Relaxed structures: CdZnGeS4

In CdZnGeS4, every Cd atom was replaced by Mg, Ca or Sr. Each began in the structure of CdZnGeS4, and the atoms and the lattice relaxed within its symmetry.

CdZnGeS4 (I-4), relaxed in PBEsol (our DFT code):
{"group": "I-4", "cell": {"a": 5.413, "c": 10.323}, "sites": [["Cd", "2a", 0, 0, 0], ["Ge", "2b", 0, 0, 0.5], ["S", "8g", 0.2147, 0.2385, 0.3636], ["Zn", "2d", 0, 0.5, 0.75]]}

CdZnGeS4 (I-4), relaxed in LDA (GPAW):
{"group": "I-4", "cell": {"a": 5.332, "c": 10.194}, "sites": [["Cd", "2a", 0, 0, 0], ["Ge", "2b", 0, 0, 0.5], ["S", "8g", 0.2138, 0.2426, 0.3617], ["Zn", "2d", 0, 0.5, 0.75]]}

CdZnGeS4 (I-4), relaxed in mBEEF (VASP):
{"group": "I-4", "cell": {"a": 5.546, "c": 10.598}, "sites": [["Cd", "2a", 0, 0, 0], ["Ge", "2b", 0, 0, 0.5], ["S", "8g", 0.2214, 0.224, 0.3707], ["Zn", "2d", 0, 0.5, 0.75]]}

CdZnGeS4 (I-4), relaxed in HSE06 (VASP):
{"group": "I-4", "cell": {"a": 5.497, "c": 10.502}, "sites": [["Cd", "2a", 0, 0, 0], ["Ge", "2b", 0, 0, 0.5], ["S", "8g", 0.2175, 0.2301, 0.3682], ["Zn", "2d", 0, 0.5, 0.75]]}

CdZnGeS4 (I-4), relaxed in vdW-DF-cx (SIESTA):
{"group": "I-4", "cell": {"a": 5.439, "c": 10.338}, "sites": [["Cd", "2a", 0, 0, 0], ["Ge", "2b", 0, 0, 0.5], ["S", "8g", 0.2081, 0.2475, 0.3604], ["Zn", "2d", 0, 0.5, 0.75]]}

MgZnGeS4 (I-4), relaxed in mBEEF (VASP):
{"group": "I-4", "cell": {"a": 5.413, "c": 10.652}, "sites": [["Ge", "2b", 0, 0, 0.5], ["Mg", "2a", 0, 0, 0], ["S", "8g", 0.2269, 0.2341, 0.3739], ["Zn", "2d", 0, 0.5, 0.75]]}

MgZnGeS4 (I-4), relaxed in HSE06 (VASP):
{"group": "I-4", "cell": {"a": 5.405, "c": 10.522}, "sites": [["Ge", "2b", 0, 0, 0.5], ["Mg", "2a", 0, 0, 0], ["S", "8g", 0.2231, 0.238, 0.3714], ["Zn", "2d", 0, 0.5, 0.75]]}

MgZnGeS4 (I-4), relaxed in vdW-DF-cx (SIESTA):
{"group": "I-4", "cell": {"a": 5.408, "c": 10.326}, "sites": [["Ge", "2b", 0, 0, 0.5], ["Mg", "2a", 0, 0, 0], ["S", "8g", 0.2136, 0.251, 0.3633], ["Zn", "2d", 0, 0.5, 0.75]]}

CaZnGeS4 (I-4), relaxed in PBEsol (our DFT code):
{"group": "I-4", "cell": {"a": 6.311, "c": 7.578}, "sites": [["Ca", "2a", 0, 0, 0], ["Ge", "2b", 0, 0, 0.5], ["S", "8g", 0.2018, 0.7927, 0.6664], ["Zn", "2d", 0, 0.5, 0.75]]}

CaZnGeS4 (I-4), relaxed in mBEEF (VASP):
{"group": "I-4", "cell": {"a": 6.42, "c": 7.819}, "sites": [["Ca", "2a", 0, 0, 0], ["Ge", "2b", 0, 0, 0.5], ["S", "8g", 0.1911, 0.7916, 0.6592], ["Zn", "2d", 0, 0.5, 0.75]]}

CaZnGeS4 (I-4), relaxed in HSE06 (VASP):
{"group": "I-4", "cell": {"a": 6.364, "c": 7.767}, "sites": [["Ca", "2a", 0, 0, 0], ["Ge", "2b", 0, 0, 0.5], ["S", "8g", 0.1971, 0.793, 0.6611], ["Zn", "2d", 0, 0.5, 0.75]]}

CaZnGeS4 (I-4), relaxed in vdW-DF-cx (SIESTA):
{"group": "I-4", "cell": {"a": 6.381, "c": 7.484}, "sites": [["Ca", "2a", 0, 0, 0], ["Ge", "2b", 0, 0, 0.5], ["S", "8g", 0.2028, 0.2078, 0.3277], ["Zn", "2d", 0, 0.5, 0.75]]}

SrZnGeS4 (I-4), relaxed in PBEsol (our DFT code):
{"group": "I-4", "cell": {"a": 6.462, "c": 7.762}, "sites": [["Ge", "2b", 0, 0, 0.5], ["S", "8g", 0.189, 0.7908, 0.664], ["Sr", "2a", 0, 0, 0], ["Zn", "2d", 0, 0.5, 0.75]]}

SrZnGeS4 (I-4), relaxed in LDA (GPAW):
{"group": "I-4", "cell": {"a": 6.388, "c": 7.658}, "sites": [["Ge", "2b", 0, 0, 0.5], ["S", "8g", 0.1914, 0.7903, 0.6655], ["Sr", "2a", 0, 0, 0], ["Zn", "2d", 0, 0.5, 0.75]]}

SrZnGeS4 (I-4), relaxed in mBEEF (VASP):
{"group": "I-4", "cell": {"a": 6.559, "c": 7.998}, "sites": [["Ge", "2b", 0, 0, 0.5], ["S", "8g", 0.1796, 0.7904, 0.6572], ["Sr", "2a", 0, 0, 0], ["Zn", "2d", 0, 0.5, 0.75]]}

SrZnGeS4 (I-4), relaxed in HSE06 (VASP):
{"group": "I-4", "cell": {"a": 6.527, "c": 7.904}, "sites": [["Ge", "2b", 0, 0, 0.5], ["S", "8g", 0.1841, 0.7918, 0.66], ["Sr", "2a", 0, 0, 0], ["Zn", "2d", 0, 0.5, 0.75]]}

SrZnGeS4 (I-4), relaxed in vdW-DF-cx (SIESTA):
{"group": "I-4", "cell": {"a": 6.503, "c": 7.739}, "sites": [["Ge", "2b", 0, 0, 0.5], ["S", "8g", 0.1974, 0.7954, 0.6686], ["Sr", "2a", 0, 0, 0], ["Zn", "2d", 0, 0.5, 0.75]]}

MgZnGeS4 (I-4), held on the lattice of CdZnGeS4, relaxed in r2SCAN (our DFT code):
{"group": "I-4", "cell": {"a": 5.486, "c": 10.401}, "sites": [["Ge", "2b", 0, 0, 0.5], ["Mg", "2a", 0, 0, 0], ["S", "8g", 0.2259, 0.2343, 0.3708], ["Zn", "2d", 0, 0.5, 0.75]]}

MgZnGeS4 (I-4), held on the lattice of CdZnGeS4, relaxed in PBEsol (our DFT code):
{"group": "I-4", "cell": {"a": 5.413, "c": 10.323}, "sites": [["Ge", "2b", 0, 0, 0.5], ["Mg", "2a", 0, 0, 0], ["S", "8g", 0.2214, 0.2403, 0.3672], ["Zn", "2d", 0, 0.5, 0.75]]}

MgZnGeS4 (I-4), held on the lattice of CdZnGeS4, relaxed in mBEEF (VASP):
{"group": "I-4", "cell": {"a": 5.545, "c": 10.6}, "sites": [["Ge", "2b", 0, 0, 0.5], ["Mg", "2a", 0, 0, 0], ["S", "8g", 0.2276, 0.7692, 0.6244], ["Zn", "2d", 0, 0.5, 0.75]]}

MgZnGeS4 (I-4), held on the lattice of CdZnGeS4, relaxed in HSE06 (VASP):
{"group": "I-4", "cell": {"a": 5.497, "c": 10.503}, "sites": [["Ge", "2b", 0, 0, 0.5], ["Mg", "2a", 0, 0, 0], ["S", "8g", 0.2264, 0.2329, 0.3728], ["Zn", "2d", 0, 0.5, 0.75]]}

MgZnGeS4 (I-4), held on the lattice of CdZnGeS4, relaxed in vdW-DF-cx (SIESTA):
{"group": "I-4", "cell": {"a": 5.439, "c": 10.339}, "sites": [["Ge", "2b", 0, 0, 0.5], ["Mg", "2a", 0, 0, 0], ["S", "8g", 0.2148, 0.2493, 0.3638], ["Zn", "2d", 0, 0.5, 0.75]]}
